Relaxed point defects in InSe (P63/mmc)

Each is one defect in a periodic cell, named by the atoms that it adds and removes. Nearby atoms may have rearranged, and its site needn't be the most stable one. Unless it was free, the lattice is the bulk crystal's, which may come from another functional.

Ge in place of one Se atom (GeIn64Se63), relaxed in r2SCAN+rVV10:
128
Lattice="16.0666 0 0 8.0333 13.9141 0 0 0 16.9305" pbc="T T T"
Se 2.01 1.156 1.553
Se 6.017 1.163 1.57
Se 10.046 1.163 1.57
Se 14.056 1.156 1.552
Se 4.01 4.635 1.576
Se 8.033 4.639 1.566
Se 12.054 4.634 1.575
Se 16.065 4.641 1.555
Se 6.027 8.116 1.564
Se 10.04 8.115 1.563
Se 14.057 8.109 1.571
Se 18.075 8.109 1.572
Se 8.033 11.599 1.572
Se 12.044 11.596 1.573
Se 16.066 11.594 1.556
Se 20.089 11.597 1.571
In 4.007 2.316 2.847
In 8.032 2.32 2.837
In 12.058 2.315 2.845
In 16.066 2.318 2.81
In 6.025 5.8 2.839
In 10.042 5.799 2.839
In 14.064 5.793 2.848
In 18.067 5.793 2.848
In 8.034 9.275 2.839
In 12.048 9.273 2.839
In 16.066 9.279 2.836
In 20.086 9.274 2.838
In 10.039 12.762 2.846
In 14.062 12.755 2.835
In 18.072 12.754 2.834
In 22.095 12.763 2.845
In 4.007 2.318 5.64
In 8.033 2.318 5.622
In 12.057 2.316 5.638
In 16.066 2.317 5.597
In 6.024 5.801 5.626
In 10.041 5.799 5.626
In 14.061 5.793 5.641
In 18.07 5.794 5.641
In 8.035 9.272 5.626
In 12.049 9.273 5.624
In 16.065 9.281 5.62
In 20.084 9.274 5.624
In 10.038 12.762 5.64
In 14.063 12.753 5.619
In 18.069 12.753 5.618
In 22.096 12.76 5.639
Se 1.983 1.172 6.923
Se 6.024 1.155 6.892
Se 10.039 1.154 6.892
Se 14.079 1.171 6.921
Se 4.016 4.639 6.902
Se 8.031 4.637 6.894
Se 12.046 4.637 6.902
Se 16.065 4.61 6.923
Se 6.024 8.117 6.899
Se 10.042 8.115 6.9
Se 14.06 8.119 6.895
Se 18.07 8.121 6.894
Se 8.034 11.591 6.902
Se 12.053 11.595 6.891
Se 16.066 11.595 6.897
Se 20.078 11.597 6.89
Se 4.118 2.329 9.971
Se 8.037 2.313 10
Se 11.958 2.321 9.968
Se 6.03 5.799 10.014
Se 10.039 5.795 10.013
Se 14.006 5.874 9.977
Se 18.123 5.879 9.974
Se 8.037 9.267 10.017
Se 12.055 9.273 10.006
Se 16.065 9.278 10.025
Se 20.083 9.271 10.002
Se 10.092 12.668 9.974
Se 18.076 12.746 10.021
Se 22.056 12.658 9.969
Se 14.066 12.751 10.02
Ge 16.071 2.315 10.352
In 13.963 1.093 11.149
In 2.116 1.102 11.159
In 16.065 4.749 11.163
In 10.016 1.15 11.293
In 6.057 1.154 11.293
In 4.005 4.638 11.262
In 8.032 4.627 11.276
In 12.056 4.624 11.263
In 6.019 8.118 11.28
In 10.052 8.113 11.279
In 14.046 8.138 11.301
In 18.084 8.146 11.301
In 8.042 11.601 11.264
In 12.075 11.568 11.297
In 16.069 11.594 11.294
In 20.07 11.564 11.296
In 2.059 1.14 13.99
In 14.022 1.132 13.982
In 16.068 4.687 13.994
In 6.037 1.161 14.076
In 10.035 1.153 14.076
In 4.01 4.64 14.051
In 8.03 4.63 14.063
In 12.055 4.629 14.051
In 6.023 8.12 14.065
In 10.052 8.111 14.064
In 14.051 8.116 14.083
In 18.08 8.122 14.084
In 8.041 11.597 14.051
In 12.059 11.586 14.08
In 16.067 11.594 14.082
In 20.089 11.585 14.079
Se 16.07 2.317 15.195
Se 4.021 2.325 15.33
Se 12.057 2.313 15.326
Se 6.019 5.796 15.329
Se 10.047 5.787 15.328
Se 14.059 5.788 15.335
Se 18.073 5.795 15.337
Se 8.042 9.279 15.328
Se 10.045 12.76 15.327
Se 22.104 12.757 15.328
Se 8.039 2.324 15.357
Se 12.046 9.273 15.362
Se 16.065 9.273 15.354
Se 20.092 9.273 15.362
Se 18.082 12.75 15.351
Se 14.06 12.758 15.354

Ge in place of one Se atom (GeIn64Se63, charge +2), relaxed in r2SCAN+rVV10:
128
Lattice="16.0666 0 0 8.0333 13.9141 0 0 0 16.9305" pbc="T T T"
Se 2.02 1.167 1.538
Se 14.041 1.171 1.536
Se 8.034 11.596 1.536
Se 12.068 11.579 1.539
Se 20.053 11.577 1.533
Se 6.024 1.158 1.556
Se 10.035 1.16 1.561
Se 4.014 4.642 1.573
Se 8.029 4.636 1.569
Se 12.05 4.642 1.569
Se 16.064 4.662 1.556
Se 6.023 8.119 1.585
Se 10.036 8.117 1.587
Se 14.053 8.11 1.563
Se 18.074 8.108 1.565
Se 16.062 11.591 1.557
In 4.022 2.319 2.822
In 8.028 2.318 2.838
In 12.042 2.321 2.819
In 16.065 2.329 2.773
In 6.025 5.793 2.846
In 10.037 5.79 2.843
In 14.055 5.802 2.849
In 8.03 9.298 2.822
In 12.057 9.275 2.84
In 16.064 9.273 2.83
In 20.07 9.275 2.84
In 10.061 12.754 2.768
In 14.061 12.756 2.828
In 18.065 12.754 2.828
In 22.065 12.751 2.751
In 18.074 5.8 2.851
In 16.071 2.357 5.549
In 22.008 12.749 5.526
In 10.112 12.761 5.545
In 8.027 2.32 5.631
In 4.077 2.354 5.618
In 11.979 2.357 5.616
In 6.026 5.791 5.636
In 10.034 5.791 5.634
In 14.055 5.798 5.638
In 18.073 5.796 5.641
In 8.031 9.187 5.628
In 12.056 9.274 5.629
In 16.063 9.271 5.619
In 20.07 9.273 5.629
In 14.061 12.755 5.621
In 18.066 12.756 5.62
Se 14.075 1.148 6.849
Se 8.022 11.67 6.838
Se 1.991 1.159 6.861
Se 6.023 1.153 6.916
Se 10.036 1.156 6.913
Se 4.015 4.639 6.921
Se 8.03 4.634 6.912
Se 12.047 4.64 6.92
Se 16.062 4.611 6.91
Se 6.014 8.118 6.918
Se 10.046 8.116 6.919
Se 14.057 8.115 6.909
Se 18.067 8.114 6.909
Se 12.037 11.601 6.904
Se 16.063 11.592 6.893
Se 20.086 11.602 6.903
Ge 7.99 13.749 8.595
Se 8.03 2.267 10.033
Se 6.016 5.747 10.014
Se 10.044 5.745 10.013
Se 14.116 5.708 10.042
Se 18.017 5.7 10.039
Se 8.029 9.247 10.03
Se 12.036 9.223 10.01
Se 20.086 9.222 10.016
Se 16.062 9.251 9.995
Se 14.029 12.721 9.992
Se 18.083 12.729 9.982
Se 3.821 2.269 10.062
Se 12.241 2.268 10.05
Se 9.957 12.815 10.179
Se 22.16 12.819 10.196
In 5.943 1.133 11.261
In 10.12 1.138 11.258
In 1.623 1.364 11.325
In 14.459 1.39 11.302
In 4.013 4.597 11.296
In 8.03 4.589 11.296
In 12.053 4.597 11.288
In 6.024 8.054 11.307
In 10.035 8.051 11.305
In 14.073 8.077 11.277
In 18.045 8.07 11.28
In 12.115 11.509 11.317
In 19.982 11.512 11.318
In 16.059 11.577 11.267
In 16.067 4.586 11.412
In 8.033 11.451 11.454
In 10.05 1.14 14.049
In 6.008 1.13 14.051
In 1.957 1.165 14.119
In 14.096 1.169 14.092
In 4.034 4.606 14.082
In 8.031 4.602 14.087
In 12.031 4.608 14.074
In 6.031 8.065 14.1
In 10.031 8.062 14.098
In 14.062 8.094 14.07
In 18.067 8.093 14.074
In 12.03 11.562 14.115
In 16.065 11.569 14.061
In 20.085 11.571 14.116
In 16.069 4.548 14.236
In 8.023 11.521 14.219
Se 4.009 2.286 15.344
Se 8.028 2.267 15.324
Se 12.054 2.289 15.34
Se 12.047 9.236 15.349
Se 20.082 9.242 15.346
Se 16.064 9.257 15.344
Se 14.055 12.727 15.33
Se 18.066 12.738 15.334
Se 6.027 5.755 15.375
Se 10.038 5.753 15.373
Se 14.038 5.781 15.351
Se 18.097 5.782 15.359
Se 8.032 9.19 15.422
Se 10.045 12.747 15.375
Se 22.073 12.755 15.368
Se 16.058 2.272 15.508

V in place of one Se atom (In28Se27V, charge -1, atomic moments summing to 3.1 μB), loosely relaxed in r2SCAN+rVV10:
56
Lattice="-8.0333 6.9571 0 -10.0416 -3.4785 0 -2.0083 3.4785 16.9305" pbc="T T T"
Se -7.993 -2.363 1.606
Se -2.068 1.118 1.624
Se -10.04 1.217 1.62
Se -14.053 1.154 1.727
Se -6.033 1.16 1.727
Se -12.045 4.627 1.73
Se -8.053 4.628 1.73
In -10.04 -1.166 2.719
In -6.043 -1.184 2.965
In -16.072 2.321 2.974
In -12.028 2.298 2.996
In -8.046 2.303 3.003
In -4 2.306 2.989
In -10.043 5.81 3.003
In -10.031 -1.144 5.495
In -12.039 2.295 5.803
In -8.007 2.272 5.812
In -3.991 2.369 5.794
In -14.058 5.789 5.767
In -10.015 5.802 5.809
In -6.065 5.809 5.778
Se -5.971 1.138 7.042
Se -1.893 1.244 7.036
Se -12.049 4.632 7.037
Se -16.185 4.717 7.034
Se -10.033 1.014 7.071
Se -14.091 1.202 7.057
Se -8.035 4.609 7.062
V -10.034 -1.175 8.848
Se -11.973 2.187 10.049
Se -7.982 2.354 10.031
Se -4.095 2.404 9.994
Se -10.073 5.746 10.026
Se -13.976 5.751 10.041
Se -6.061 5.963 10.058
In -9.76 8.331 10.901
In -9.883 0.734 11.073
In -16.342 5.007 11.094
In -5.985 1.143 11.26
In -14.104 1.219 11.267
In -12.005 4.527 11.293
In -8.034 4.678 11.266
In -10.053 8.139 13.785
In -10.047 1.075 13.894
In -16.151 4.69 13.913
In -8.058 4.639 14.047
In -14.051 8.109 14.042
In -12.048 4.61 14.064
In -4.043 4.642 14.052
Se -12.009 2.266 15.291
Se -8.068 2.289 15.27
Se -18.135 5.772 15.302
Se -14.093 5.765 15.283
Se -10.057 5.852 15.273
Se -6.042 5.853 15.28
Se -12.027 9.258 15.284

V in place of one Se atom (In28Se27V, charge +1, atomic moments summing to 3.2 μB), relaxed in r2SCAN+rVV10:
56
Lattice="-8.0333 6.9571 0 -10.0416 -3.4785 0 -2.0083 3.4785 16.9305" pbc="T T T"
Se -7.999 -2.334 1.595
Se -2.094 1.143 1.601
Se -10.069 1.255 1.596
Se -14.098 1.2 1.723
Se -6.052 1.171 1.721
Se -12.084 4.671 1.731
Se -8.063 4.669 1.739
In -10.059 -1.138 2.659
In -6.077 -1.155 2.988
In -12.058 2.333 2.959
In -8.064 2.327 2.964
In -4.021 2.344 2.952
In -16.098 2.375 2.991
In -10.071 5.84 2.982
In -10.062 -1.138 5.426
In -4.034 2.406 5.75
In -12.115 2.342 5.756
In -7.995 2.309 5.761
In -14.097 5.835 5.803
In -10.067 5.789 5.781
In -6.116 5.839 5.802
Se -10.064 1.066 6.962
Se -14.124 1.224 7.049
Se -1.932 1.266 6.975
Se -5.99 1.189 7.053
Se -12.092 4.647 7.051
Se -8.086 4.616 7.054
Se -16.263 4.764 7.061
V -10.213 -1.022 8.753
Se -11.915 2.15 10.01
Se -7.953 2.27 9.989
Se -3.885 2.35 10.012
Se -14.088 5.682 10.033
Se -10.022 5.742 9.998
Se -6.052 5.87 10.022
In -9.862 0.867 11.21
In -5.908 1.096 11.211
In -16.384 4.826 11.16
In -9.752 8.151 11.154
In -14.052 1.203 11.268
In -12.008 4.524 11.256
In -8.014 4.59 11.267
In -9.986 1.063 14.027
In -16.126 4.649 13.977
In -12.017 4.588 14.036
In -8.009 4.597 14.047
In -3.997 4.641 14.05
In -14 8.086 13.997
In -9.948 8.125 13.987
Se -14.055 5.747 15.24
Se -11.976 2.269 15.298
Se -7.979 2.264 15.287
Se -10.017 5.799 15.272
Se -6.009 5.811 15.286
Se -11.984 9.244 15.261
Se -18.053 5.766 15.403

V in place of one Se atom (In28Se27V, charge +3, atomic moments summing to 2 μB), relaxed in r2SCAN+rVV10:
56
Lattice="-8.0333 6.9571 0 -10.0416 -3.4785 0 -2.0083 3.4785 16.9305" pbc="T T T"
Se -2.11 1.111 1.547
Se -10.052 1.283 1.549
Se -7.954 -2.353 1.558
Se -14.071 1.183 1.694
Se -6.034 1.176 1.681
Se -12.056 4.661 1.68
Se -8.054 4.653 1.701
In -10.054 -1.143 2.477
In -6.032 -1.15 2.927
In -16.085 2.349 2.934
In -12.044 2.338 2.922
In -8.041 2.315 2.934
In -4.006 2.333 2.925
In -10.053 5.824 2.944
In -10.043 -1.142 5.24
In -7.935 2.288 5.732
In -12.141 2.356 5.72
In -4.013 2.431 5.73
In -10.02 5.73 5.747
In -6.112 5.769 5.734
In -13.992 5.873 5.728
Se -10.052 1.027 6.884
Se -1.865 1.264 6.917
Se -16.213 4.758 6.9
Se -14.119 1.235 7.045
Se -12.056 4.64 7.046
Se -5.941 1.183 7.054
Se -8.057 4.58 7.056
V -10.032 -1.105 8.332
Se -11.953 2.2 10.044
Se -8.092 2.204 10.029
Se -3.954 2.364 10.036
Se -14.134 5.698 10.044
Se -10.01 5.874 10.03
Se -6.101 5.884 10.022
In -5.99 1.113 11.245
In -10.02 0.905 11.342
In -14.089 1.223 11.277
In -12.009 4.593 11.261
In -8.063 4.587 11.272
In -9.942 8.214 11.344
In -16.159 4.668 11.411
In -12.037 4.617 14.05
In -14.028 8.097 14.03
In -8.022 4.598 14.057
In -4.031 4.652 14.062
In -10.018 1.089 14.172
In -16.106 4.641 14.232
In -9.992 8.132 14.187
Se -12.035 2.306 15.326
Se -7.99 2.287 15.331
Se -14.021 5.787 15.333
Se -10.026 5.769 15.319
Se -12.045 9.282 15.324
Se -6.033 5.762 15.365
Se -18.071 5.787 15.51

V in place of one Se atom (In28Se27V, atomic moments summing to 3.7 μB), loosely relaxed in r2SCAN+rVV10:
56
Lattice="-8.0333 6.9571 0 -10.0416 -3.4785 0 -2.0083 3.4785 16.9305" pbc="T T T"
Se -7.991 -2.355 1.609
Se -2.071 1.122 1.61
Se -10.044 1.223 1.613
Se -14.059 1.165 1.728
Se -6.036 1.163 1.726
Se -12.051 4.637 1.73
Se -8.053 4.633 1.737
In -10.046 -1.163 2.701
In -6.045 -1.174 2.97
In -16.075 2.332 2.975
In -12.029 2.306 2.986
In -8.05 2.302 2.994
In -3.999 2.313 2.974
In -10.048 5.82 2.995
In -10.046 -1.15 5.472
In -12.059 2.306 5.787
In -8.003 2.274 5.796
In -3.989 2.368 5.775
In -14.061 5.807 5.771
In -10.028 5.803 5.796
In -6.074 5.806 5.774
Se -10.043 1.023 7.031
Se -14.095 1.198 7.045
Se -5.971 1.155 7.042
Se -1.896 1.244 7.028
Se -12.057 4.637 7.035
Se -8.05 4.605 7.046
Se -16.195 4.719 7.015
V -10.028 -1.151 8.852
Se -12.008 2.28 10.017
Se -8.045 2.286 10.013
Se -3.984 2.358 10.015
Se -14.075 5.743 10.037
Se -10.032 5.809 10.021
Se -6.058 5.833 10.016
In -10.026 0.808 11.111
In -16.371 4.811 11.116
In -9.745 8.3 11.085
In -5.992 1.142 11.227
In -14.074 1.208 11.261
In -12.024 4.609 11.277
In -8.049 4.613 11.263
In -10.031 1.087 13.936
In -16.135 4.669 13.941
In -9.974 8.164 13.923
In -12.037 4.628 14.049
In -8.035 4.627 14.041
In -4.019 4.657 14.04
In -14.04 8.112 14.007
Se -11.997 2.29 15.286
Se -8.041 2.286 15.268
Se -14.083 5.775 15.259
Se -10.032 5.849 15.269
Se -6.027 5.834 15.283
Se -12.008 9.26 15.257
Se -18.071 5.796 15.359

V in place of one Se atom (In28Se27V, charge +2, atomic moments summing to 2.6 μB), loosely relaxed in r2SCAN+rVV10:
56
Lattice="-8.0333 6.9571 0 -10.0416 -3.4785 0 -2.0083 3.4785 16.9305" pbc="T T T"
Se -7.986 -2.341 1.57
Se -2.121 1.141 1.582
Se -10.083 1.29 1.566
Se -14.09 1.211 1.694
Se -6.077 1.181 1.717
Se -8.068 4.646 1.726
Se -12.093 4.667 1.709
In -10.064 -1.123 2.562
In -4.042 2.361 2.925
In -10.076 5.832 2.943
In -6.076 -1.149 2.961
In -12.066 2.34 2.956
In -8.089 2.316 2.976
In -16.102 2.366 2.956
In -10.051 -1.115 5.312
In -4.066 2.444 5.719
In -10.057 5.736 5.736
In -12.155 2.334 5.756
In -8.009 2.275 5.788
In -6.142 5.79 5.758
In -14.057 5.857 5.771
Se -1.929 1.259 6.865
Se -10.113 1.008 6.971
Se -16.268 4.739 6.967
Se -14.157 1.231 7.062
Se -5.979 1.188 7.065
Se -12.083 4.642 7.05
Se -8.1 4.595 7.065
V -10.183 -1.191 8.507
Se -11.908 2.216 10.001
Se -8.043 2.212 10.004
Se -3.851 2.378 10.023
Se -14.096 5.689 10.034
Se -9.945 5.897 10.016
Se -6.062 5.879 10.004
In -5.923 1.116 11.205
In -11.958 4.594 11.24
In -9.972 0.842 11.273
In -14.036 1.248 11.262
In -8.015 4.577 11.262
In -16.246 4.743 11.308
In -9.824 8.239 11.361
In -11.988 4.595 14.03
In -7.993 4.58 14.045
In -3.989 4.647 14.048
In -13.987 8.088 13.999
In -9.989 1.061 14.077
In -16.098 4.638 14.11
In -9.933 8.136 14.169
Se -11.981 2.285 15.306
Se -7.964 2.256 15.292
Se -14.001 5.762 15.263
Se -9.992 5.764 15.307
Se -6.004 5.772 15.32
Se -12.009 9.27 15.303
Se -18.015 5.788 15.496

V in place of one Se atom (In28Se27V, charge -2, atomic moments summing to 2.5 μB), loosely relaxed in r2SCAN+rVV10:
56
Lattice="-8.0333 6.9571 0 -10.0416 -3.4785 0 -2.0083 3.4785 16.9305" pbc="T T T"
Se -7.994 -2.352 1.622
Se -2.057 1.138 1.635
Se -10.032 1.238 1.646
Se -14.054 1.149 1.715
Se -6.033 1.153 1.719
Se -12.042 4.633 1.721
Se -8.052 4.636 1.705
In -10.035 -1.14 2.747
In -6.032 -1.18 2.97
In -16.073 2.312 2.96
In -12.04 2.309 3.026
In -8.023 2.325 3.043
In -4.013 2.308 2.99
In -10.036 5.813 2.986
In -10.029 -1.094 5.528
In -4.01 2.346 5.796
In -14.027 5.772 5.77
In -10.002 5.793 5.788
In -6.063 5.756 5.754
In -11.934 2.249 5.851
In -8.116 2.225 5.869
Se -5.998 1.128 7.03
Se -14.075 1.186 7.029
Se -1.89 1.218 7.028
Se -12.019 4.638 7.041
Se -16.166 4.674 6.995
Se -8.041 4.615 7.068
Se -10.038 0.883 7.321
V -18.042 5.631 8.866
Se -12.098 2.369 10.046
Se -4.09 2.389 10.005
Se -13.956 5.831 10.022
Se -10.039 5.785 10.028
Se -6.054 5.866 10.015
Se -8.022 2.376 10.065
In -10.055 0.698 10.856
In -9.764 8.386 10.948
In -16.328 4.942 11.014
In -14.109 1.22 11.268
In -6.022 1.179 11.272
In -12.023 4.654 11.323
In -8.033 4.688 11.285
In -10.054 1.066 13.742
In -10.021 8.146 13.812
In -16.092 4.661 13.861
In -12.05 4.64 14.092
In -8.04 4.653 14.062
In -4.044 4.651 14.053
In -14.049 8.112 14.053
Se -8.098 2.28 15.227
Se -11.985 2.262 15.251
Se -18.081 5.79 15.25
Se -14.089 5.784 15.321
Se -6.028 5.845 15.319
Se -10.039 5.862 15.298
Se -12.013 9.264 15.287
